Relaxed structures: R-3 Ba2BiSbO6(10-14) on I-42d CuInS2(101)

2 cells of Ba2BiSbO6(10-14) on 3 of CuInS2(101), with [12-3-1] along [1-3-1]; the film is strained by +2.1% and −3.5% in the plane and +0.2% along its normal. The learned potential PET-MAD placed the film on the substrate, for up to three pairs of terminations. DFT then relaxed up to 6 Å on each side of the interface, with the rest of the substrate held and the rest of the film rigid, and the same atoms of each slab alone.

The interface (24 Ba, 12 Bi, 30 Cu, 30 In, 72 O, 60 S and 12 Sb atoms), relaxed in r2SCAN+rVV10:
240
Lattice="8.2456 6.1944 0 -8.2456 6.1944 0 0 0 56" pbc="T T F"
S 1.465 2.058 6.912
S -1.284 8.253 6.912
S 4.213 8.253 6.912
Cu -0.006 0.662 7.548
Cu -2.754 6.857 7.548
Cu 2.743 6.857 7.548
Cu 0.31 3.42 8.2
Cu -2.439 9.614 8.2
Cu 3.059 9.614 8.2
S -4.255 5.568 8.379
S 1.242 5.568 8.379
S 6.739 5.568 8.379
In -5.601 7.635 8.96
In -0.104 7.635 8.96
In 5.393 7.635 8.96
S -1.273 3.237 9.743
S 4.224 3.237 9.743
S 1.476 9.432 9.743
In -2.747 5.154 10.328
In 2.75 5.154 10.328
In 0.001 11.348 10.328
S -6.851 7.053 11.067
S -1.354 7.053 11.067
S 4.143 7.053 11.067
Cu 0.013 2.629 11.55
Cu -2.736 8.823 11.55
Cu 2.762 8.823 11.55
S -4.282 4.486 12.161
S 1.215 4.486 12.161
S -1.534 10.68 12.161
Cu -5.497 6.339 12.777
Cu 0 6.339 12.777
Cu 5.497 6.339 12.777
S -1.374 1.927 13.25
S -4.123 8.122 13.25
S 1.374 8.122 13.25
In -2.748 3.852 14.009
In 2.748 3.852 14.009
In 0 10.046 14.009
S -6.712 5.705 14.625
S -1.215 5.705 14.625
S 4.282 5.705 14.625
In 0 1.364 15.24
In -2.748 7.559 15.24
In 2.748 7.559 15.24
S -4.123 3.289 15.999
S 1.374 3.289 15.999
S -1.374 9.483 15.999
Cu -5.497 5.071 16.472
Cu 0 5.071 16.472
Cu 5.497 5.071 16.472
S -4.282 6.925 17.088
S 1.215 6.925 17.088
S 6.712 6.925 17.088
Cu -2.748 2.584 17.703
Cu 2.748 2.584 17.703
Cu 0 8.778 17.703
S -1.374 4.367 18.176
S 4.123 4.367 18.176
S 1.374 10.561 18.176
In 0 0.097 18.935
In -2.748 6.291 18.935
In 2.749 6.291 18.935
S 1.534 1.95 19.551
S -1.215 8.144 19.551
S 4.282 8.144 19.551
In 0 3.803 20.167
In -2.748 9.998 20.167
In 2.748 9.998 20.167
S -4.123 5.728 20.925
S 1.374 5.728 20.925
S 6.871 5.728 20.925
Cu -5.497 7.51 21.398
Cu 0 7.51 21.398
Cu 5.497 7.51 21.398
S -1.534 3.17 22.014
S 3.963 3.17 22.014
S 1.215 9.364 22.014
Cu -2.748 5.023 22.63
Cu 2.748 5.023 22.63
Cu 0 11.217 22.63
S -6.871 6.806 23.103
S -1.374 6.806 23.103
S 4.123 6.806 23.103
In 0 2.536 23.861
In -2.748 8.73 23.861
In 2.748 8.73 23.861
S -3.963 4.389 24.477
S 1.534 4.389 24.477
S -1.215 10.584 24.477
In -5.497 6.243 25.093
In 0 6.243 25.093
In 5.497 6.243 25.093
S -4.175 8.202 25.777
S 1.34 8.199 25.834
S -1.376 1.961 25.895
Cu -2.808 3.712 26.344
Cu 2.733 3.801 26.358
Cu 0.048 10.074 26.356
S -1.495 5.533 26.886
S 4.014 5.618 26.973
S -6.905 5.604 27.08
Cu -2.752 7.367 27.317
Cu 2.8 7.489 27.441
Cu -0.054 1.137 27.612
S -1.561 9.277 27.846
S 1.406 2.927 28.041
S 3.971 9.364 28.037
In 0.175 4.968 28.63
In 5.674 5.162 28.808
S -3.767 6.763 29.233
In -5.496 4.951 29.343
S 1.629 6.832 29.302
S 6.959 7.099 29.625
In -0.097 8.493 29.625
In 3.144 2.504 29.742
In -2.949 2.694 30.007
S 0.505 10.784 30.399
S -1.343 4.578 30.521
S 3.865 4.718 30.608
O -4.75 4.682 31.495
O -0.659 7.7 31.48
O 4.307 8.143 31.687
O -4.96 8.006 31.751
Ba -2.805 6.53 32.48
Ba 1.553 6.369 32.62
Bi -0.445 9.334 32.831
O 1.617 3.589 32.911
Ba -6.685 6.362 32.9
Sb 3.659 9.545 32.941
Sb 3.552 3.336 32.968
Bi -0.652 3.355 32.965
Ba 5.699 6.253 32.956
O -2.747 9.557 33.019
O 1.772 8.927 33.062
O -2.723 3.966 33.339
O 3.59 5.043 34.001
O -5.101 4.801 34.266
O -0.716 1.609 34.401
O -0.285 4.918 34.434
O -0.78 7.806 34.397
O 3.977 8.173 34.411
O -4.719 8.304 34.491
O -0.264 11.237 34.518
Sb -0.527 6.434 35.849
O 1.384 6.753 35.781
Ba 1.531 3.358 35.911
O -2.42 6.068 35.935
O 5.819 6.054 35.901
Bi -4.656 6.406 35.898
Sb 7.75 6.434 35.9
Bi 3.621 6.487 35.863
O -6.828 6.85 35.939
Ba -2.587 9.506 35.889
Ba 1.515 9.497 35.861
Ba -2.585 3.369 35.965
O -0.77 1.716 37.218
O -0.771 7.91 37.218
O -4.896 4.656 37.409
O 3.35 4.656 37.409
O -0.236 5.098 37.368
O -0.236 11.293 37.368
O -4.367 8.035 37.559
O 3.878 8.035 37.559
O 1.718 2.923 38.94
Bi -0.489 3.328 38.896
Sb 3.634 3.329 38.896
O -2.696 3.736 38.851
Ba -6.681 6.426 38.908
Ba -2.54 6.426 38.884
Ba 1.564 6.426 38.908
Ba 5.706 6.426 38.884
O 1.718 9.117 38.94
Bi -0.489 9.523 38.896
Sb 3.634 9.523 38.896
O -2.696 9.931 38.851
O -4.858 4.813 40.232
O 3.388 4.813 40.232
O -0.738 1.559 40.423
O -0.738 7.753 40.423
O -4.323 8.195 40.382
O 3.922 8.195 40.382
O -0.209 4.938 40.574
O -0.209 11.133 40.574
Ba -2.523 3.328 41.922
Ba 1.618 3.329 41.898
Bi -4.576 6.425 41.91
Sb -0.454 6.426 41.91
Bi 3.669 6.425 41.91
Sb 7.792 6.426 41.91
O -6.784 6.834 41.865
O 1.462 6.834 41.865
Ba -2.523 9.523 41.922
Ba 1.618 9.523 41.898
O -2.37 6.02 41.954
O 5.876 6.02 41.954
O -0.7 1.716 43.246
O -0.7 7.91 43.246
O -4.825 4.656 43.438
O 3.42 4.656 43.438
O -0.165 5.098 43.396
O -0.165 11.293 43.396
O -4.297 8.035 43.588
O 3.949 8.035 43.588
O 1.746 2.951 44.891
Sb 3.67 3.312 44.947
Bi -0.436 3.408 44.904
O -2.65 3.689 44.904
Ba -6.455 6.449 44.923
Ba -2.545 6.442 44.929
Ba 1.79 6.449 44.923
Ba 5.701 6.442 44.929
O 1.746 9.146 44.891
Sb 3.67 9.507 44.947
Bi -0.436 9.602 44.904
O -2.65 9.883 44.904
O -0.302 5.418 46.188
O -0.302 11.612 46.188
O -4.776 4.692 46.327
O 3.47 4.692 46.327
O -4.351 7.968 46.298
O 3.894 7.968 46.298
O -0.633 2.185 47.08
O -0.633 8.379 47.08
Sb -0.423 0.345 47.783
O -2.384 6.476 47.792
Sb -0.423 6.539 47.783
O 5.861 6.476 47.792
O -6.756 6.989 47.759
O 1.489 6.989 47.759
Ba 1.602 3.611 47.969
Ba -2.564 3.755 47.967
Ba 1.602 9.805 47.969
Ba -2.564 9.949 47.967
Bi -4.56 6.961 48.235
Bi 3.685 6.961 48.235
O -0.3 5.11 49.031
O -0.3 11.305 49.031
O -4.529 8.802 49.096
O 3.716 8.802 49.096

The strained slab of R-3 Ba2BiSbO6(10-14) alone (24 Ba, 12 Bi, 72 O and 12 Sb atoms), relaxed in r2SCAN+rVV10:
120
Lattice="8.2456 6.1944 0 -8.2456 6.1944 0 0 0 30.72" pbc="T T F"
O -0.522 0.93 6.683
O -4.754 4.616 6.728
O 3.49 4.615 6.728
O -0.523 7.124 6.683
Bi -0.498 2.776 7.525
Bi -0.499 8.97 7.525
Ba -2.495 5.989 7.805
Ba 5.75 5.989 7.805
Ba -6.653 6.125 7.811
Ba 1.592 6.126 7.811
O 1.691 2.79 8.029
Sb 3.609 3.208 7.991
O -2.674 3.276 7.993
O 1.691 8.987 8.029
Sb 3.609 9.402 7.99
O -2.674 9.472 7.993
O -4.434 7.558 8.675
O 3.81 7.558 8.673
O -0.295 5.042 9.444
O -0.295 11.237 9.444
O -0.691 1.77 9.456
O -0.691 7.964 9.456
O -4.748 4.346 9.576
O 3.497 4.346 9.575
Ba -2.5 3.302 10.826
Ba 1.402 3.289 10.839
Sb -0.482 6.43 10.818
Sb 7.765 6.43 10.818
Ba -2.5 9.495 10.825
Ba 1.402 9.484 10.839
O -2.41 6.072 10.854
O 5.836 6.072 10.853
Bi -4.619 6.327 10.871
Bi 3.627 6.327 10.871
O -6.8 6.779 10.855
O 1.445 6.778 10.855
O -0.761 1.708 12.175
O -0.761 7.902 12.175
O -0.226 5.091 12.325
O -0.226 11.285 12.325
O -4.886 4.648 12.366
O 3.36 4.648 12.366
O -4.357 8.028 12.516
O 3.888 8.028 12.516
O -2.686 3.729 13.807
Ba -2.53 6.418 13.841
Ba 5.716 6.418 13.841
O -2.687 9.923 13.807
O 1.728 2.915 13.897
Bi -0.479 3.321 13.853
Sb 3.644 3.321 13.852
Ba -6.671 6.418 13.864
Ba 1.574 6.418 13.864
O 1.728 9.109 13.897
Bi -0.479 9.515 13.853
Sb 3.644 9.515 13.852
O -4.848 4.805 15.189
O 3.397 4.805 15.189
O -4.313 8.188 15.339
O 3.932 8.188 15.339
O -0.728 1.551 15.38
O -0.728 7.746 15.38
O -0.199 4.931 15.53
O -0.199 11.125 15.53
O -6.774 6.826 16.822
O 1.471 6.826 16.822
Ba -2.514 3.321 16.878
Ba 1.628 3.321 16.855
O -2.36 6.012 16.911
O 5.886 6.012 16.911
Bi -4.566 6.418 16.867
Sb -0.444 6.418 16.867
Bi 3.679 6.418 16.867
Sb 7.802 6.418 16.867
Ba -2.514 9.515 16.878
Ba 1.628 9.516 16.855
O -0.69 1.708 18.203
O -0.69 7.902 18.203
O -4.815 4.648 18.394
O 3.43 4.648 18.394
O -0.155 5.091 18.353
O -0.155 11.285 18.353
O -4.287 8.028 18.544
O 3.959 8.028 18.544
O 1.756 2.944 19.847
O 1.756 9.138 19.847
Sb 3.679 3.305 19.904
Bi -0.426 3.401 19.86
O -2.64 3.681 19.861
Ba -6.445 6.441 19.88
Ba -2.535 6.434 19.886
Ba 1.8 6.441 19.88
Ba 5.71 6.434 19.886
Sb 3.68 9.499 19.904
Bi -0.426 9.595 19.86
O -2.64 9.876 19.861
O -0.292 5.41 21.145
O -0.292 11.605 21.145
O -4.766 4.685 21.284
O 3.479 4.685 21.284
O -4.342 7.96 21.255
O 3.904 7.96 21.255
O -0.623 2.177 22.037
O -0.623 8.372 22.037
Sb -0.413 0.338 22.74
O -2.374 6.468 22.749
Sb -0.413 6.532 22.74
O 5.871 6.468 22.749
O -6.747 6.982 22.716
O 1.499 6.982 22.716
Ba 1.611 3.603 22.925
Ba -2.554 3.747 22.923
Ba 1.611 9.797 22.925
Ba -2.554 9.942 22.923
Bi -4.55 6.953 23.192
Bi 3.695 6.953 23.192
O -0.29 5.103 23.988
O -0.29 11.297 23.988
O -4.519 8.795 24.053
O 3.726 8.795 24.053

The interface (24 Ba, 12 Bi, 30 Cu, 30 In, 72 O, 60 S and 12 Sb atoms), relaxed in r2SCAN+rVV10:
240
Lattice="8.2456 6.1944 0 -8.2456 6.1944 0 0 0 56" pbc="T T F"
S 1.465 2.058 6.823
S -1.284 8.253 6.823
S 4.213 8.253 6.823
Cu -0.006 0.662 7.46
Cu -2.754 6.857 7.46
Cu 2.743 6.857 7.46
Cu 0.31 3.42 8.111
Cu -2.439 9.614 8.111
Cu 3.059 9.614 8.111
S -4.255 5.568 8.29
S 1.242 5.568 8.29
S 6.739 5.568 8.29
In -5.601 7.635 8.871
In -0.104 7.635 8.871
In 5.393 7.635 8.871
S -1.273 3.237 9.655
S 4.224 3.237 9.655
S 1.476 9.432 9.655
In -2.747 5.154 10.239
In 2.75 5.154 10.239
In 0.001 11.348 10.239
S -6.851 7.053 10.979
S -1.354 7.053 10.979
S 4.143 7.053 10.979
Cu 0.013 2.629 11.461
Cu -2.736 8.823 11.461
Cu 2.762 8.823 11.461
S -4.282 4.486 12.073
S 1.215 4.486 12.073
S -1.534 10.68 12.073
Cu -5.497 6.339 12.689
Cu 0 6.339 12.689
Cu 5.497 6.339 12.689
S -1.374 1.927 13.162
S -4.123 8.122 13.162
S 1.374 8.122 13.162
In -2.748 3.852 13.92
In 2.748 3.852 13.92
In 0 10.046 13.92
S -6.712 5.705 14.536
S -1.215 5.705 14.536
S 4.282 5.705 14.536
In 0 1.364 15.152
In -2.748 7.559 15.152
In 2.748 7.559 15.152
S -4.123 3.289 15.911
S 1.374 3.289 15.911
S -1.374 9.483 15.911
Cu -5.497 5.071 16.384
Cu 0 5.071 16.384
Cu 5.497 5.071 16.384
S -4.282 6.925 16.999
S 1.215 6.925 16.999
S 6.712 6.925 16.999
Cu -2.748 2.584 17.615
Cu 2.748 2.584 17.615
Cu 0 8.778 17.615
S -1.374 4.367 18.088
S 4.123 4.367 18.088
S 1.374 10.561 18.088
In 0 0.097 18.847
In -2.748 6.291 18.847
In 2.749 6.291 18.847
S 1.534 1.95 19.462
S -1.215 8.144 19.462
S 4.282 8.144 19.462
In 0 3.803 20.078
In -2.748 9.998 20.078
In 2.748 9.998 20.078
S -4.123 5.728 20.837
S 1.374 5.728 20.837
S 6.871 5.728 20.837
Cu -5.497 7.51 21.31
Cu 0 7.51 21.31
Cu 5.497 7.51 21.31
S -1.534 3.17 21.926
S 3.963 3.17 21.926
S 1.215 9.364 21.926
Cu -2.748 5.023 22.541
Cu 2.748 5.023 22.541
Cu 0 11.217 22.541
S -6.871 6.806 23.014
S -1.374 6.806 23.014
S 4.123 6.806 23.014
In 0 2.536 23.773
In -2.748 8.73 23.773
In 2.748 8.73 23.773
S -3.963 4.389 24.389
S 1.534 4.389 24.389
S -1.215 10.584 24.389
In -5.497 6.243 25.005
In 0 6.243 25.005
In 5.497 6.243 25.005
S -1.392 1.989 25.749
S -4.13 8.186 25.763
S 1.377 8.16 25.762
Cu -2.833 3.715 26.293
Cu 2.731 3.765 26.256
Cu -0.055 9.897 26.281
S -7.035 5.572 26.785
S -1.595 5.598 26.805
S 3.995 5.592 26.873
Cu 0.045 1.249 27.369
Cu -2.685 7.529 27.429
Cu 2.695 7.397 27.474
S 1.293 3.106 27.949
S 4.079 9.18 28.036
S -1.276 9.197 28.087
In -5.47 5.026 28.625
In 5.626 4.992 28.662
In -0.046 5.097 28.66
S 7.156 6.839 29.246
S -3.979 6.895 29.224
S 1.493 6.809 29.313
In -2.482 2.542 29.817
In 2.814 2.57 29.803
In 0.035 8.656 30.27
S 1.182 10.95 30.465
S -1.721 4.787 30.586
S 4.288 4.458 30.689
O 1.971 1.842 31.594
O -1.615 8.378 31.678
O -2.238 1.918 31.84
O 1.412 8.068 31.899
Ba -4.17 6.421 32.439
Ba -0.101 0.644 32.794
O -4.101 3.615 32.769
Ba 3.801 6.938 32.847
Sb -2.157 3.522 33.016
Bi 2.154 3.461 32.983
Bi 1.768 9.824 32.953
Sb -2.199 9.643 33.063
O -0.211 3.582 33.202
Ba -0.107 6.497 33.188
O -0.392 10.447 33.152
O -4.006 8.883 33.328
O 5.453 5.1 33.954
O -2.31 5.201 34.064
O 2.163 5.537 34.529
O -5.875 5.67 34.488
O -2.277 2.361 34.584
O -1.664 8.501 34.559
O 1.771 2.293 34.711
O 1.781 8.369 34.743
O 0.034 0.341 35.812
Ba -4.282 3.758 35.949
Ba -0.126 3.711 36.015
Ba 3.974 3.766 36.016
O -0.015 6.429 36.001
Sb -6.271 6.85 35.978
Sb 1.92 6.809 36.024
Bi -2.252 6.881 36.012
Bi 6.008 6.855 36.002
Ba -0.072 9.969 36.064
O 3.85 7.202 36.163
O -4.397 7.322 36.292
O -6.1 5.297 37.336
O 2.145 5.297 37.336
O 1.611 1.915 37.486
O -1.975 2.357 37.528
O 1.611 8.109 37.486
O -1.975 8.551 37.528
O -2.504 5.172 37.678
O 5.742 5.172 37.678
Ba -0.189 0.587 39.026
O -4.174 3.276 38.969
O 4.071 3.276 38.969
Sb -2.259 3.684 39.014
Bi 1.864 3.684 39.014
Ba -4.331 6.781 39.002
Ba -0.189 6.782 39.026
Ba 3.915 6.781 39.002
Sb -2.259 9.879 39.014
Bi 1.864 9.879 39.014
O -0.343 4.09 39.059
O -0.343 10.284 39.059
O -2.013 2.2 40.35
O -2.013 8.394 40.35
O -2.547 5.012 40.5
O 5.698 5.012 40.5
O -6.133 5.454 40.542
O 2.113 5.454 40.542
O 1.584 2.075 40.692
O 1.584 8.269 40.692
O -0.087 0.179 41.983
Ba -4.347 3.684 42.04
Ba -0.243 3.684 42.016
Ba 3.898 3.684 42.04
O -0.087 6.373 41.983
Sb -6.417 6.781 42.028
Bi -2.294 6.782 42.028
Sb 1.829 6.781 42.028
Bi 5.951 6.782 42.028
Ba -0.243 9.878 42.016
O -4.501 7.187 42.073
O 3.745 7.187 42.073
O -6.17 5.297 43.364
O 2.075 5.297 43.364
O 1.54 1.915 43.514
O 1.54 8.109 43.514
O -2.045 2.357 43.556
O -2.045 8.551 43.556
O -2.574 5.172 43.706
O 5.672 5.172 43.706
O -4.266 3.313 44.93
O 3.98 3.313 44.93
Ba -0.36 0.586 45.022
Bi 1.793 3.732 45.022
Ba -4.271 6.813 45.015
Ba -0.36 6.78 45.022
Ba 3.974 6.813 45.015
Bi 1.793 9.926 45.022
Sb -2.349 3.685 45.068
O -0.418 4.026 45.087
Sb -2.349 9.88 45.068
O -0.418 10.221 45.087
O -2.179 2.069 46.333
O -6.342 5.785 46.261
O 1.904 5.785 46.261
O -2.179 8.264 46.333
O -2.578 4.986 46.516
O 5.668 4.986 46.516
O 1.608 2.555 47.2
O 1.608 8.749 47.2
O -0.174 0.645 47.846
O -0.174 6.84 47.846
Sb -6.459 6.893 47.867
Sb 1.787 6.893 47.867
O -4.547 7.316 47.873
O 3.699 7.316 47.873
Ba -4.434 3.964 48.12
Ba 3.812 3.964 48.12
Ba -0.347 4.105 48.073
Ba -0.347 10.3 48.073
Bi -2.349 7.293 48.308
Bi 5.897 7.293 48.308
O -6.364 5.468 49.123
O 1.881 5.468 49.123
O -2.309 2.936 49.175
O -2.309 9.131 49.175

The strained slab of R-3 Ba2BiSbO6(10-14) alone (24 Ba, 12 Bi, 72 O and 12 Sb atoms), relaxed in r2SCAN+rVV10:
120
Lattice="8.2456 6.1944 0 -8.2456 6.1944 0 0 0 30.72" pbc="T T F"
O -6.345 7.505 6.723
O 1.901 7.505 6.723
O -2.298 4.968 6.761
O 5.947 4.968 6.761
Bi 1.934 3.153 7.575
Bi 1.934 9.348 7.575
Ba -0.068 0.151 7.818
Ba -0.068 6.346 7.818
Ba -4.22 6.485 7.79
Ba 4.025 6.485 7.79
O -4.117 3.154 8.029
O 4.129 3.153 8.029
Sb -2.202 3.562 8.028
O -0.242 3.616 8.046
Sb -2.202 9.756 8.028
O -0.242 9.81 8.046
O -2.022 1.708 8.695
O -2.022 7.902 8.695
O -6.101 5.449 9.372
O 2.145 5.449 9.372
O 1.774 2.174 9.538
O 1.774 8.368 9.538
O -2.312 4.684 9.626
O 5.934 4.684 9.626
O 0.002 0.236 10.8
O 0.002 6.43 10.799
Sb -6.311 6.759 10.816
Sb 1.934 6.759 10.816
Ba -4.385 3.625 10.868
Ba 3.861 3.625 10.868
Ba -0.047 3.665 10.854
Bi -2.204 6.709 10.874
Bi 6.042 6.709 10.874
O -4.391 7.117 10.927
O 3.854 7.117 10.927
Ba -0.047 9.859 10.853
O -6.077 5.278 12.176
O 2.168 5.278 12.176
O 1.633 1.895 12.325
O 1.633 8.09 12.325
O -1.952 2.338 12.367
O -1.952 8.532 12.367
O -2.481 5.153 12.517
O 5.765 5.153 12.517
O -4.151 3.257 13.808
O 4.094 3.257 13.808
Ba -4.308 6.762 13.842
Ba 3.938 6.762 13.842
Ba -0.166 0.568 13.865
Sb -2.236 3.665 13.853
Bi 1.886 3.666 13.854
O -0.32 4.071 13.898
Ba -0.166 6.763 13.865
Sb -2.236 9.86 13.853
Bi 1.887 9.86 13.854
O -0.32 10.265 13.898
O -1.99 2.181 15.19
O -1.99 8.375 15.19
O -2.524 4.993 15.339
O 5.721 4.993 15.339
O -6.11 5.435 15.381
O 2.136 5.435 15.381
O 1.607 2.056 15.531
O 1.607 8.25 15.531
O -0.064 0.16 16.822
O -0.064 6.354 16.822
Ba -4.324 3.665 16.879
Ba -0.22 3.665 16.856
Ba 3.921 3.665 16.879
Sb -6.394 6.762 16.867
Bi -2.271 6.763 16.868
Sb 1.852 6.762 16.867
Bi 5.974 6.763 16.868
O -4.478 7.168 16.912
O 3.768 7.168 16.912
Ba -0.22 9.859 16.856
O -6.147 5.278 18.204
O 2.098 5.278 18.204
O 1.563 1.895 18.354
O -2.022 2.338 18.395
O 1.563 8.09 18.354
O -2.022 8.532 18.395
O -2.551 5.153 18.545
O 5.695 5.153 18.545
O -4.243 3.294 19.77
O 4.003 3.294 19.77
Ba -0.337 0.567 19.861
Sb -2.326 3.666 19.908
Bi 1.816 3.713 19.861
O -0.395 4.007 19.926
Ba -4.248 6.794 19.854
Ba -0.337 6.761 19.861
Ba 3.997 6.794 19.854
Sb -2.326 9.861 19.908
Bi 1.816 9.907 19.861
O -0.395 10.202 19.926
O -6.319 5.766 21.101
O 1.927 5.766 21.101
O -2.156 2.05 21.172
O -2.156 8.245 21.172
O -2.555 4.967 21.356
O 5.691 4.967 21.356
O 1.631 2.536 22.039
O 1.631 8.73 22.039
O -0.151 0.626 22.686
O -0.151 6.821 22.686
Sb -6.436 6.874 22.706
Sb 1.81 6.874 22.706
O -4.524 7.297 22.712
O 3.722 7.297 22.712
Ba -0.324 4.086 22.912
Ba -0.324 10.281 22.912
Ba -4.411 3.945 22.96
Ba 3.835 3.945 22.96
Bi -2.326 7.274 23.147
Bi 5.92 7.274 23.147
O -2.286 2.917 24.015
O -6.341 5.449 23.962
O 1.904 5.449 23.962
O -2.286 9.112 24.015

The interface (24 Ba, 12 Bi, 30 Cu, 30 In, 72 O, 60 S and 12 Sb atoms), relaxed in r2SCAN+rVV10:
240
Lattice="8.2456 6.1944 0 -8.2456 6.1944 0 0 0 56" pbc="T T F"
S -4.144 5.666 6.742
S 1.353 5.666 6.742
S 6.85 5.666 6.742
S -1.138 3.288 7.942
S 4.359 3.288 7.942
S 1.611 9.483 7.942
In -5.107 7.411 8.026
In 0.39 7.411 8.026
In 5.887 7.411 8.026
In -2.731 5.019 8.607
In 2.766 5.019 8.607
In 0.017 11.214 8.607
S -6.98 7.021 9.524
S -1.483 7.021 9.524
S 4.014 7.021 9.524
Cu -0.102 2.672 9.882
Cu -2.851 8.867 9.882
Cu 2.646 8.867 9.882
S -4.26 4.461 10.526
S 1.237 4.461 10.526
S -1.512 10.655 10.526
Cu -5.479 6.309 11.128
Cu 0.018 6.309 11.128
Cu 5.515 6.309 11.128
S -1.388 1.922 11.638
S -4.137 8.117 11.638
S 1.36 8.117 11.638
In -2.748 3.852 12.386
In 2.748 3.852 12.386
In 0 10.046 12.386
S -6.712 5.705 13.001
S -1.215 5.705 13.001
S 4.282 5.705 13.001
In 0 1.364 13.617
In -2.748 7.559 13.617
In 2.748 7.559 13.617
S -4.123 3.289 14.376
S 1.374 3.289 14.376
S -1.374 9.483 14.376
Cu -5.497 5.071 14.849
Cu 0 5.071 14.849
Cu 5.497 5.071 14.849
S -4.282 6.925 15.465
S 1.215 6.925 15.465
S 6.712 6.925 15.465
Cu -2.748 2.584 16.08
Cu 2.748 2.584 16.08
Cu 0 8.778 16.08
S -1.374 4.367 16.553
S 4.123 4.367 16.553
S 1.374 10.561 16.553
In 0 0.097 17.312
In -2.748 6.291 17.312
In 2.749 6.291 17.312
S 1.534 1.95 17.928
S -1.215 8.144 17.928
S 4.282 8.144 17.928
In 0 3.803 18.544
In -2.748 9.998 18.544
In 2.748 9.998 18.544
S -4.123 5.728 19.302
S 1.374 5.728 19.302
S 6.871 5.728 19.302
Cu -5.497 7.51 19.775
Cu 0 7.51 19.775
Cu 5.497 7.51 19.775
S -1.534 3.17 20.391
S 3.963 3.17 20.391
S 1.215 9.364 20.391
Cu -2.748 5.023 21.007
Cu 2.748 5.023 21.007
Cu 0 11.217 21.007
S -6.871 6.806 21.48
S -1.374 6.806 21.48
S 4.123 6.806 21.48
In 0 2.536 22.238
In -2.748 8.73 22.238
In 2.748 8.73 22.238
S -3.963 4.389 22.854
S 1.534 4.389 22.854
S -1.215 10.584 22.854
In -5.497 6.243 23.47
In 0 6.243 23.47
In 5.497 6.243 23.47
S -1.374 1.972 24.229
S -4.123 8.167 24.229
S 1.374 8.167 24.229
Cu -2.748 3.755 24.701
Cu 2.748 3.755 24.701
Cu 0 9.95 24.701
S -7.031 5.609 25.317
S -1.534 5.609 25.317
S 3.963 5.609 25.317
Cu 0.016 1.281 25.928
Cu 2.8 7.498 25.881
Cu -2.803 7.424 25.99
S -1.425 9.24 26.343
S 4.123 9.29 26.377
S 1.425 3.003 26.487
In -5.375 5.088 27.097
In -0.045 4.889 27.187
In 5.451 4.931 27.188
S 1.551 6.737 27.643
S 6.834 6.934 27.669
S -3.88 6.884 27.977
In 0.118 8.677 28.204
In -2.87 2.595 28.48
In 2.592 2.362 28.636
S 1.222 10.795 28.84
Cu 0.083 0.305 29.173
Cu 3.104 6.381 29.197
S 4.051 4.361 29.256
S -1.379 4.471 29.263
Cu -2.714 6.674 29.905
Cu -2.527 9.378 29.955
S 3.795 8.201 30.219
S -0.878 8.056 30.315
Cu 0.242 3.541 30.369
Cu 2.227 9.639 30.409
S 1.292 1.483 30.567
O -3.034 6.591 31.888
O 1.21 4.204 31.98
O 5.47 6.447 32.071
O 1.366 10.162 32.06
Bi 5.307 8.353 32.777
Bi -2.896 8.488 32.864
Ba 3.265 5.526 33.04
Ba -0.991 5.427 33.061
Ba -5.038 5.627 33.111
Ba -0.82 11.652 33.129
O 3.161 2.465 33.225
O -0.731 2.67 33.175
Sb 1.217 2.657 33.191
O 3.116 8.306 33.379
Sb 1.217 8.751 33.366
O -0.722 8.938 33.438
O 0.973 6.91 33.983
O 1.123 0.889 34.079
O 5.157 4.44 34.633
O -3.157 4.499 34.622
O -2.786 7.374 34.738
O 1.284 3.805 34.787
O 5.53 7.373 34.804
O 1.379 9.936 34.893
O -1.001 5.462 36.039
Ba -0.919 2.688 36.065
Ba 3.356 2.695 36.092
Bi 1.205 5.747 36.112
Sb -2.928 5.789 36.08
Sb 5.337 5.785 36.065
O 3.408 6.114 36.133
Ba 3.427 8.831 36.132
Ba -0.953 8.908 36.142
O -0.974 11.653 36.088
Bi -7.018 5.756 36.17
O -4.836 6.187 36.191
O -3.159 4.311 37.432
O 5.087 4.311 37.432
O 0.961 1.371 37.623
O -2.624 7.123 37.581
O 5.621 7.123 37.581
O 0.961 7.565 37.623
O 1.49 4.185 37.773
O 1.49 10.38 37.773
Bi -2.877 2.698 39.11
Sb 1.245 2.698 39.109
Ba -4.929 5.795 39.098
Ba -0.825 5.795 39.121
Ba 3.317 5.795 39.098
Ba 7.421 5.795 39.121
O -5.085 8.484 39.064
O 3.16 8.484 39.064
Bi -2.877 8.893 39.11
Sb 1.245 8.892 39.109
O -0.671 3.104 39.154
O -0.671 9.298 39.154
O 0.999 1.214 40.446
O 0.999 7.408 40.446
O 1.534 4.026 40.596
O -3.126 4.468 40.637
O 5.119 4.468 40.637
O 1.534 10.22 40.596
O -2.598 7.283 40.787
O 5.648 7.283 40.787
Ba -0.771 2.698 42.112
Ba 3.333 2.698 42.135
O -0.927 5.387 42.078
Bi -6.965 5.795 42.124
Sb -2.843 5.795 42.124
Bi 1.281 5.795 42.124
Sb 5.403 5.795 42.124
Ba -0.771 8.892 42.112
Ba 3.333 8.892 42.135
O -0.927 11.582 42.078
O -4.758 6.201 42.168
O 3.487 6.201 42.168
O -3.089 4.311 43.46
O 5.157 4.311 43.46
O -2.554 7.123 43.61
O 5.692 7.123 43.61
O 1.032 1.371 43.651
O 1.032 7.565 43.651
O 1.56 4.185 43.801
O 1.56 10.38 43.801
O -4.993 8.521 45.026
O 3.252 8.521 45.026
Bi -2.807 2.746 45.117
Ba -4.988 5.827 45.11
Ba -0.654 5.794 45.117
Ba 3.257 5.827 45.11
Ba 7.592 5.794 45.117
Bi -2.807 8.94 45.117
Sb 1.335 2.699 45.164
O -0.595 3.04 45.182
Sb 1.335 8.894 45.164
O -0.595 9.235 45.182
O 1.166 1.083 46.428
O -2.918 4.799 46.357
O 5.328 4.799 46.357
O 1.166 7.277 46.428
O 1.564 4 46.612
O 1.564 10.194 46.612
O -2.622 7.763 47.295
O 5.624 7.763 47.295
O -0.84 5.854 47.942
O 7.406 5.854 47.942
Sb -2.8 5.906 47.962
Sb 5.445 5.906 47.962
O -4.712 6.33 47.969
O 3.533 6.33 47.969
Ba 3.42 2.978 48.216
Ba -0.666 3.119 48.168
Ba 3.42 9.172 48.216
Ba -0.666 9.314 48.168
Bi -6.91 6.307 48.403
Bi 1.335 6.307 48.403
O -2.895 4.482 49.218
O 5.351 4.482 49.218
O 1.295 1.95 49.27
O 1.295 8.145 49.27
